Relaxed crystal structures

Sr6Ge (P-31m), relaxed in r2SCAN:
{"group": "P-31m", "cell": {"a": 7.631, "c": 7.258}, "sites": [["Sr", "6k", 0.3319, 0, 0.2474], ["Ge", "1a", 0, 0, 0]]}

Sr6Ge (P-62m), relaxed in r2SCAN:
{"group": "P-62m", "cell": {"a": 8.048, "c": 5.866}, "sites": [["Ge", "1a", 0, 0, 0], ["Sr", "3f", 0.3812, 0, 0], ["Sr", "3g", 0.711, 0, 0.5]]}

Sr6Ge (P-3m1), relaxed in r2SCAN:
{"group": "P-3m1", "cell": {"a": 4.497, "c": 21.018}, "sites": [["Ge", "1a", 0, 0, 0], ["Sr", "2d", "1/3", "2/3", 0.0809], ["Sr", "2c", 0, 0, 0.2536], ["Sr", "2d", "2/3", "1/3", 0.4181]]}

Sr6Ge (C2/m), relaxed in r2SCAN:
{"group": "C2/m", "cell": {"a": 150.331, "b": 4.962, "c": 8.757, "beta": 89.16}, "sites": [["Ge", "4i", 0.743, 0, 0.26], ["Ge", "4i", 0.7252, 0, 0.764], ["Ge", "4i", 0.2114, 0, 0.2499], ["Ge", "4i", 0.1933, 0, 0.7487], ["Ge", "4i", 0.6788, 0, 0.2639], ["Sr", "4i", 0.7452, 0, 0.6467], ["Sr", "4i", 0.2392, 0, 0.9754], ["Sr", "4i", 0.229, 0, 0.4756], ["Sr", "4i", 0.7229, 0, 0.1502], ["Sr", "4i", 0.2135, 0, 0.8636], ["Sr", "4i", 0.7076, 0, 0.5382], ["Sr", "4i", 0.6967, 0, 0.0281], ["Sr", "4i", 0.1915, 0, 0.3616], ["Sr", "4i", 0.6815, 0, 0.663], ["Sr", "4i", 0.1741, 0, 1.0049], ["Sr", "4i", 0.1671, 0, 0.4324], ["Sr", "4i", 0.6537, 0, 0.1934], ["Sr", "4i", 0.6524, 0, 0.7263], ["Sr", "4i", 0.1352, 0, 0.9707], ["Sr", "4i", 0.1363, 0, 0.461], ["Sr", "4i", 0.6184, 0, 0.2228], ["Sr", "4i", 0.6188, 0, 0.7183], ["Sr", "4i", 0.1016, 0, -0.0259], ["Sr", "4i", 0.1015, 0, 0.4756], ["Sr", "4i", 0.5845, 0, 0.2287], ["Sr", "4i", 0.5844, 0, 0.7293], ["Sr", "4i", 0.0674, 0, -0.0166], ["Sr", "4i", 0.0674, 0, 0.4831], ["Sr", "4i", 0.5504, 0, 0.2375], ["Sr", "4i", 0.5504, 0, 0.7374], ["Sr", "4i", 0.0334, 0, -0.0084], ["Sr", "4i", 0.0334, 0, 0.4917], ["Sr", "4i", 0.5167, 0, 0.2458], ["Sr", "4i", 0.5167, 0, 0.7459], ["Sr", "2a", 0, 0, 0], ["Sr", "2c", 0, 0, 0.5]]}

Sr6Ge (Pm), relaxed in r2SCAN:
{"group": "Pm", "cell": {"a": 67.233, "b": 5.123, "c": 9.54, "beta": 92.03}, "sites": [["Ge", "1a", 0, 0, 0.105], ["Ge", "1b", -0.0006, 0.5, 0.6048], ["Ge", "1a", 0.0607, 0, 0.4165], ["Ge", "1b", 0.0602, 0.5, 0.9195], ["Ge", "1a", 0.1245, 0, 0.1457], ["Ge", "1b", 0.1212, 0.5, 0.6344], ["Ge", "1b", 0.9386, 0.5, 0.886], ["Ge", "1a", 0.9391, 0, 0.3892], ["Ge", "1b", 0.8748, 0.5, 0.5833], ["Ge", "1a", 0.8782, 0, 0.0737], ["Sr", "1b", 0.0117, 0.5, 0.9276], ["Sr", "1b", 0.0279, 0.5, 0.3363], ["Sr", "1a", 0.0325, 0, 0.6857], ["Sr", "1a", 0.0482, 0, 0.0934], ["Sr", "1b", 0.0726, 0.5, 0.6042], ["Sr", "1b", 0.0886, 0.5, 0.198], ["Sr", "1a", 0.0954, 0, 0.8609], ["Sr", "1a", 0.1082, 0, 0.4613], ["Sr", "1b", 0.1378, 0.5, 0.9452], ["Sr", "1b", 0.1444, 0.5, 0.3448], ["Sr", "1a", 0.1615, 0, 0.6655], ["Sr", "1a", 0.1746, 0, 0.141], ["Sr", "1a", 0.9877, 0, 0.4216], ["Sr", "1a", 0.9715, 0, 0.8222], ["Sr", "1b", 0.9668, 0.5, 0.1693], ["Sr", "1b", 0.9512, 0.5, 0.5692], ["Sr", "1a", 0.9268, 0, 0.0678], ["Sr", "1a", 0.9108, 0, 0.6535], ["Sr", "1b", 0.904, 0.5, 0.313], ["Sr", "1b", 0.8911, 0.5, 0.907], ["Sr", "1a", 0.8616, 0, 0.3762], ["Sr", "1a", 0.8549, 0, 0.7724], ["Sr", "1b", 0.8379, 0.5, 0.0846], ["Sr", "1b", 0.8248, 0.5, 0.5536], ["Sr", "1b", 0.2063, 0.5, 0.4206], ["Sr", "1b", 0.2059, 0.5, 0.9008], ["Sr", "1a", 0.2417, 0, 0.1688], ["Sr", "1a", 0.2422, 0, 0.6721], ["Sr", "1b", 0.2761, 0.5, 0.4296], ["Sr", "1b", 0.2763, 0.5, 0.9289], ["Sr", "1a", 0.3106, 0, 0.1878], ["Sr", "1a", 0.3106, 0, 0.688], ["Sr", "1b", 0.345, 0.5, 0.4466], ["Sr", "1b", 0.3451, 0.5, 0.9465], ["Sr", "1a", 0.3794, 0, 0.2054], ["Sr", "1a", 0.3795, 0, 0.705], ["Sr", "1b", 0.4138, 0.5, 0.4636], ["Sr", "1b", 0.4138, 0.5, 0.964], ["Sr", "1a", 0.4482, 0, 0.2224], ["Sr", "1a", 0.4481, 0, 0.7224], ["Sr", "1b", 0.4825, 0.5, 0.4811], ["Sr", "1b", 0.4825, 0.5, 0.9809], ["Sr", "1a", 0.5168, 0, 0.2395], ["Sr", "1a", 0.5169, 0, 0.7397], ["Sr", "1b", 0.5512, 0.5, 0.4981], ["Sr", "1b", 0.5512, 0.5, 0.9982], ["Sr", "1a", 0.5856, 0, 0.2569], ["Sr", "1a", 0.5855, 0, 0.7566], ["Sr", "1b", 0.6199, 0.5, 0.5155], ["Sr", "1b", 0.6199, 0.5, 0.0151], ["Sr", "1a", 0.6543, 0, 0.2738], ["Sr", "1a", 0.6544, 0, 0.774], ["Sr", "1b", 0.6888, 0.5, 0.5324], ["Sr", "1b", 0.6887, 0.5, 0.0325], ["Sr", "1a", 0.723, 0, 0.2906], ["Sr", "1a", 0.7233, 0, 0.7914], ["Sr", "1b", 0.7577, 0.5, 0.5478], ["Sr", "1b", 0.7572, 0.5, 0.0509], ["Sr", "1a", 0.7934, 0, 0.2977], ["Sr", "1a", 0.793, 0, 0.8173]]}

Sr6Ge (P21/m), relaxed in r2SCAN:
{"group": "P2_1/m", "cell": {"a": 67.979, "b": 5.058, "c": 9.571, "beta": 90.67}, "sites": [["Ge", "2e", 0.0304, 0.25, 0.1068], ["Ge", "2e", 0.0301, 0.75, 0.6026], ["Ge", "2e", 0.093, 0.25, 0.3969], ["Ge", "2e", 0.0898, 0.75, 0.9044], ["Ge", "2e", 0.1511, 0.75, 0.6551], ["Sr", "2e", 0.0023, 0.25, 0.8271], ["Sr", "2e", 0.0178, 0.25, 0.4235], ["Sr", "2e", 0.042, 0.75, 0.9223], ["Sr", "2e", 0.058, 0.75, 0.3288], ["Sr", "2e", 0.0637, 0.25, 0.6731], ["Sr", "2e", 0.078, 0.25, 0.0763], ["Sr", "2e", 0.1041, 0.75, 0.5935], ["Sr", "2e", 0.1154, 0.75, 0.1958], ["Sr", "2e", 0.1271, 0.25, 0.8414], ["Sr", "2e", 0.1419, 0.25, 0.4476], ["Sr", "2e", 0.1699, 0.75, 0.964], ["Sr", "2e", 0.1805, 0.75, 0.3957], ["Sr", "2e", 0.1936, 0.25, 0.69], ["Sr", "2e", 0.2104, 0.25, 0.1524], ["Sr", "2e", 0.241, 0.75, 0.4307], ["Sr", "2e", 0.2388, 0.75, 0.8906], ["Sr", "2e", 0.2746, 0.25, 0.1537], ["Sr", "2e", 0.2769, 0.25, 0.6629], ["Sr", "2e", 0.3097, 0.75, 0.4018], ["Sr", "2e", 0.3104, 0.75, 0.9062], ["Sr", "2e", 0.3446, 0.25, 0.1499], ["Sr", "2e", 0.3446, 0.25, 0.6478], ["Sr", "2e", 0.3792, 0.75, 0.3934], ["Sr", "2e", 0.3791, 0.75, 0.8937], ["Sr", "2e", 0.4137, 0.25, 0.1382], ["Sr", "2e", 0.4137, 0.25, 0.6383], ["Sr", "2e", 0.4482, 0.75, 0.383], ["Sr", "2e", 0.4482, 0.75, 0.8829], ["Sr", "2e", 0.4827, 0.25, 0.1276], ["Sr", "2e", 0.4827, 0.25, 0.6277]]}

Sr6Ge (P21/m), relaxed in r2SCAN:
{"group": "P2_1/m", "cell": {"a": 54.425, "b": 5.036, "c": 9.603, "beta": 90.66}, "sites": [["Ge", "2e", 0.0378, 0.25, 0.3975], ["Ge", "2e", 0.0376, 0.75, 0.9008], ["Ge", "2e", 0.1164, 0.25, 0.1211], ["Ge", "2e", 0.113, 0.75, 0.6129], ["Sr", "2e", 0.003, 0.25, 0.6734], ["Sr", "2e", 0.0224, 0.25, 0.0783], ["Sr", "2e", 0.0526, 0.75, 0.5853], ["Sr", "2e", 0.0723, 0.75, 0.1761], ["Sr", "2e", 0.081, 0.25, 0.8387], ["Sr", "2e", 0.0966, 0.25, 0.4385], ["Sr", "2e", 0.1331, 0.75, 0.9215], ["Sr", "2e", 0.1414, 0.75, 0.3163], ["Sr", "2e", 0.1619, 0.25, 0.6334], ["Sr", "2e", 0.1799, 0.25, 0.1038], ["Sr", "2e", 0.2186, 0.75, 0.3768], ["Sr", "2e", 0.2182, 0.75, 0.8469], ["Sr", "2e", 0.2623, 0.25, 0.1106], ["Sr", "2e", 0.2639, 0.25, 0.615], ["Sr", "2e", 0.3059, 0.75, 0.3635], ["Sr", "2e", 0.3061, 0.75, 0.8641], ["Sr", "2e", 0.349, 0.25, 0.1152], ["Sr", "2e", 0.3491, 0.25, 0.6152], ["Sr", "2e", 0.3921, 0.75, 0.3666], ["Sr", "2e", 0.3922, 0.75, 0.8679], ["Sr", "2e", 0.4354, 0.25, 0.12], ["Sr", "2e", 0.4352, 0.25, 0.6199], ["Sr", "2e", 0.4784, 0.75, 0.3734], ["Sr", "2e", 0.4784, 0.75, 0.8731]]}

Sr6Ge (Cmmm), relaxed in r2SCAN:
{"group": "Cmmm", "cell": {"a": 6.235, "b": 18.531, "c": 6.247}, "sites": [["Ge", "2a", 0, 0, 0], ["Sr", "2b", 0.5, 0, 0], ["Sr", "2d", 0, 0, 0.5], ["Sr", "4i", 0, 0.1667, 0], ["Sr", "4j", 0, 0.6681, 0.5]]}

Sr6Ge (P4/nmm), relaxed in r2SCAN:
{"group": "P4/nmm", "origin": 1, "cell": {"a": 5.237, "c": 127.649}, "sites": [["Ge", "2c", 0, 0.5, 0.0151], ["Ge", "2c", 0, 0.5, 0.9546], ["Ge", "2c", 0, 0.5, 0.0757], ["Ge", "2c", 0, 0.5, 0.894], ["Ge", "2c", 0, 0.5, 0.1364], ["Sr", "2a", 0, 0, 0], ["Sr", "4f", 0, 0, 0.0303], ["Sr", "4f", 0, 0, 0.0605], ["Sr", "4f", 0, 0, 0.0908], ["Sr", "4f", 0, 0, 0.1211], ["Sr", "4f", 0, 0, 0.1509], ["Sr", "2c", 0, 0.5, 0.8225], ["Sr", "2c", 0, 0.5, 0.1936], ["Sr", "2c", 0, 0.5, 0.7887], ["Sr", "2c", 0, 0.5, 0.2288], ["Sr", "2c", 0, 0.5, 0.7538], ["Sr", "2c", 0, 0.5, 0.2636], ["Sr", "2c", 0, 0.5, 0.7191], ["Sr", "2c", 0, 0.5, 0.2983], ["Sr", "2c", 0, 0.5, 0.6842], ["Sr", "2c", 0, 0.5, 0.3331], ["Sr", "2c", 0, 0.5, 0.6494], ["Sr", "2c", 0, 0.5, 0.3681], ["Sr", "2c", 0, 0.5, 0.6143], ["Sr", "2c", 0, 0.5, 0.4033], ["Sr", "2c", 0, 0.5, 0.5792], ["Sr", "2c", 0, 0.5, 0.4384], ["Sr", "2c", 0, 0.5, 0.544], ["Sr", "2c", 0, 0.5, 0.4736], ["Sr", "2c", 0, 0.5, 0.5088]]}

Sr6Ge (P21/c), relaxed in r2SCAN:
{"group": "P2_1/c", "cell": {"a": 43.783, "b": 7.42, "c": 8.223, "beta": 92.22}, "sites": [["Sr", "4e", 0.0114, 0.1913, 0.1733], ["Sr", "4e", 0.0688, 0.6407, 0.0573], ["Sr", "4e", 0.0992, 0.1916, 0.2054], ["Sr", "4e", 0.1455, 0.6491, 0.3539], ["Sr", "4e", 0.1862, 0.1832, 0.2264], ["Sr", "4e", 0.2244, 0.6624, 0.075], ["Sr", "4e", 0.2694, 0.1606, 0.9561], ["Sr", "4e", 0.3101, 0.6654, 0.8276], ["Sr", "4e", 0.353, 0.167, 0.699], ["Sr", "4e", 0.3945, 0.6674, 0.5707], ["Sr", "4e", 0.437, 0.1677, 0.4428], ["Sr", "4e", 0.4788, 0.6679, 0.314], ["Ge", "4e", 0.055, 0.0268, 0.9068], ["Ge", "4e", 0.1413, 0.0407, 0.5046]]}
